Relaxed point defects in Ag2Zn3F8 (C2/m)

Each is one defect in a periodic cell, named by the atoms that it adds and removes. Nearby atoms may have rearranged, and its site needn't be the most stable one. Unless it was free, the lattice is the bulk crystal's, which may come from another functional.

Mn in place of one Zn atom (Ag12F48MnZn17, charge +1, atomic moments summing to 3.9 μB), loosely relaxed in HSE06:
78
Lattice="0.5069 0 -10.5417 5.4706 9.3666 0.0689 5.4706 -9.3666 0.0689" pbc="T T T"
Zn 5.998 -3.15 -10.469
Ag 2.966 3.14 -10.476
Zn 6.014 3.125 -10.465
Ag 2.909 -3.097 -10.408
Ag 8.328 -0.021 -10.379
F 7.004 -4.578 -9.458
F 1.547 -1.299 -9.509
F 7.051 1.736 -9.45
F 7.042 4.52 -9.452
F 7.042 -1.774 -9.443
F 1.433 1.5 -9.394
F 4.83 -3.139 -8.774
F 4.837 3.115 -8.781
F 10.315 0.064 -8.663
F 4.771 -6.306 -8.563
F 4.763 -0.005 -8.6
F 4.762 6.245 -8.587
Mn 5.853 -7.766 -7.835
Zn 5.851 -4.714 -7.837
Zn 5.852 -1.508 -7.836
Zn 5.852 1.501 -7.837
Zn 5.854 4.722 -7.837
Zn 5.853 7.712 -7.836
F 6.933 -6.304 -7.111
F 6.941 -0.004 -7.072
F 6.946 6.246 -7.087
F 1.391 0.065 -7.009
F 6.873 -3.139 -6.899
F 6.868 3.116 -6.893
F 10.271 1.5 -6.278
F 4.698 -4.578 -6.216
F 4.663 -1.772 -6.229
F 10.158 -1.3 -6.164
F 4.651 1.739 -6.225
F 4.665 4.522 -6.223
Ag 8.794 -3.098 -5.267
Ag 3.376 -0.019 -5.297
Zn 5.705 -3.152 -5.204
Zn 0.287 -0.025 -5.239
Zn 5.69 3.126 -5.209
Ag 8.738 3.139 -5.196
Ag 2.664 -3.145 -5.129
Ag 2.672 3.145 -5.111
Ag 8.087 -0.016 -5.024
F 1.269 1.402 -4.299
F 6.754 -4.534 -4.199
F 6.747 -1.759 -4.205
F 1.317 -1.393 -4.245
F 6.755 1.74 -4.214
F 6.744 4.514 -4.204
F 4.567 -3.138 -3.498
F 4.572 3.114 -3.489
F 10.047 0.009 -3.449
F 4.492 -6.26 -3.298
F 4.481 -0.006 -3.258
F 4.505 6.245 -3.32
Zn 5.598 -7.748 -2.565
Zn 5.597 -4.742 -2.565
Zn 5.599 -1.525 -2.566
Zn 5.598 1.508 -2.567
Zn 5.598 4.734 -2.566
Zn 5.596 7.734 -2.566
F 6.715 -0.005 -1.876
F 6.702 -6.259 -1.83
F 6.689 6.246 -1.811
F 1.148 0.01 -1.682
F 6.629 -3.137 -1.633
F 6.625 3.115 -1.644
F 4.44 -4.531 -0.933
F 4.45 -1.757 -0.926
F 9.877 -1.393 -0.885
F 4.44 1.74 -0.92
F 4.454 4.514 -0.926
F 9.927 1.402 -0.831
Ag 3.11 -0.016 -0.107
Ag 8.532 -3.146 -0.001
Ag 8.525 3.145 -0.021
Zn 10.91 -0.025 0.108

Mn in place of one Zn atom (Ag12F48MnZn17, atomic moments summing to 4.8 μB), loosely relaxed in HSE06:
78
Lattice="0.5069 0 -10.5417 5.4706 9.3666 0.0689 5.4706 -9.3666 0.0689" pbc="T T T"
Zn 5.995 3.116 -10.47
Ag 2.92 -3.126 -10.416
Ag 8.381 -0.002 -10.364
Ag 2.927 3.14 -10.44
F 1.586 1.37 -9.593
F 7.023 -4.508 -9.473
F 7.03 -1.727 -9.46
F 1.552 -1.406 -9.528
F 7.034 1.73 -9.459
F 7.026 4.51 -9.466
F 4.831 -3.097 -8.774
F 4.834 3.117 -8.773
F 10.297 -0.04 -8.729
F 4.734 -6.172 -8.582
F 4.756 0.009 -8.576
F 4.751 6.226 -8.567
Mn 5.853 -7.736 -7.837
Zn 5.85 -4.687 -7.837
Zn 5.853 -1.492 -7.836
Zn 5.851 1.512 -7.836
Zn 5.855 4.721 -7.837
Zn 5.851 7.733 -7.836
F 6.969 -6.17 -7.092
F 6.948 0.01 -7.097
F 6.954 6.229 -7.106
F 6.872 -3.096 -6.9
F 1.407 -0.038 -6.942
F 6.871 3.118 -6.901
F 4.678 -4.505 -6.202
F 4.676 -1.725 -6.212
F 4.667 1.734 -6.216
F 4.681 4.512 -6.209
F 10.15 -1.404 -6.144
F 10.121 1.372 -6.079
Ag 8.784 -3.127 -5.258
Ag 3.323 -0.002 -5.311
Zn 5.715 -3.114 -5.2
Zn 5.71 3.117 -5.205
Ag 8.777 3.141 -5.232
Zn 5.713 9.337 -5.177
Ag 2.66 -3.129 -5.148
Ag 8.126 -0.002 -5.063
Ag 2.651 3.124 -5.121
F 1.297 -1.413 -4.256
F 1.291 1.38 -4.268
F 6.754 -4.508 -4.196
F 6.76 -1.729 -4.196
F 6.75 1.729 -4.201
F 6.759 4.506 -4.198
F 4.569 -3.122 -3.495
F 4.567 3.116 -3.495
F 10.035 -0.018 -3.414
F 4.493 -6.253 -3.274
F 4.489 -0.002 -3.284
F 4.498 6.23 -3.296
Zn 5.598 -7.773 -2.565
Zn 5.596 -4.734 -2.566
Zn 5.599 -1.511 -2.567
Zn 5.598 1.506 -2.567
Zn 5.6 4.722 -2.565
Zn 5.596 7.744 -2.565
F 6.7 -6.251 -1.855
F 6.708 -0.001 -1.85
F 6.698 6.233 -1.835
F 1.159 -0.016 -1.716
F 6.626 -3.12 -1.637
F 6.63 3.117 -1.638
F 4.438 -4.504 -0.937
F 4.441 -1.725 -0.935
F 9.897 -1.412 -0.873
F 9.907 1.38 -0.86
F 4.445 1.73 -0.934
F 4.44 4.507 -0.932
Ag 3.07 -0.002 -0.068
Ag 8.536 -3.13 0.017
Ag 8.545 3.124 -0.01
Zn 5.483 9.337 0.049
Zn 5.481 -3.113 0.069

Mn in place of one Zn atom (Ag12F48MnZn17, charge -1, atomic moments summing to 4.3 μB), loosely relaxed in HSE06:
78
Lattice="0.5069 0 -10.5417 5.4706 9.3666 0.0689 5.4706 -9.3666 0.0689" pbc="T T T"
Zn 5.995 9.334 -10.471
Ag 2.923 -3.14 -10.405
Ag 8.39 -0.003 -10.355
Ag 2.925 3.137 -10.436
F 1.608 1.361 -9.586
F 7.015 -4.516 -9.471
F 7.025 -1.731 -9.469
F 1.553 -1.419 -9.52
F 7.021 1.719 -9.465
F 7.013 4.503 -9.47
F 4.832 -3.1 -8.768
F 4.83 3.108 -8.767
F 10.299 -0.051 -8.71
F 4.728 -6.174 -8.569
F 4.751 0 -8.557
F 4.743 6.222 -8.548
Mn 5.869 -7.747 -7.824
Zn 5.855 -4.693 -7.835
Zn 5.865 -1.499 -7.838
Zn 5.857 1.506 -7.835
Zn 5.855 4.714 -7.839
Zn 5.855 7.725 -7.827
F 6.998 -6.16 -7.091
F 6.973 0.004 -7.117
F 6.97 6.218 -7.118
F 6.885 -3.104 -6.906
F 1.423 -0.058 -6.932
F 6.883 3.112 -6.909
F 4.689 -4.512 -6.205
F 4.701 -1.727 -6.208
F 4.693 1.723 -6.206
F 4.697 4.507 -6.207
F 10.162 -1.417 -6.132
F 10.126 1.368 -6.064
Ag 8.791 -3.144 -5.257
Ag 3.329 -0.008 -5.323
Zn 5.728 -3.124 -5.199
Zn 5.729 3.117 -5.202
Ag 8.786 3.14 -5.237
Zn 5.716 9.33 -5.171
Ag 2.666 -3.116 -5.143
Ag 8.125 -0.011 -5.065
Ag 2.667 3.105 -5.107
F 1.283 1.373 -4.256
F 6.753 -4.527 -4.196
F 6.77 -1.741 -4.192
F 1.28 -1.423 -4.237
F 6.766 1.727 -4.196
F 6.762 4.516 -4.194
F 4.576 -3.13 -3.492
F 4.579 3.111 -3.491
F 10.033 -0.019 -3.398
F 4.48 -6.26 -3.26
F 4.498 -0.011 -3.29
F 4.479 6.225 -3.273
Zn 5.596 -7.771 -2.554
Zn 5.598 -4.744 -2.566
Zn 5.608 -1.518 -2.568
Zn 5.604 1.499 -2.569
Zn 5.604 4.721 -2.564
Zn 5.583 7.732 -2.548
F 6.714 -6.256 -1.86
F 6.716 -0.007 -1.856
F 6.698 6.229 -1.825
F 1.151 -0.023 -1.71
F 6.629 -3.131 -1.642
F 6.63 3.111 -1.641
F 4.443 -4.516 -0.937
F 4.445 -1.732 -0.943
F 9.896 -1.411 -0.854
F 4.443 1.715 -0.942
F 4.441 4.499 -0.937
F 9.923 1.382 -0.841
Ag 3.079 -0.017 -0.064
Ag 8.537 -3.147 0.021
Ag 8.539 3.123 -0.004
Zn 5.479 -3.12 0.065
Zn 5.477 3.105 0.068
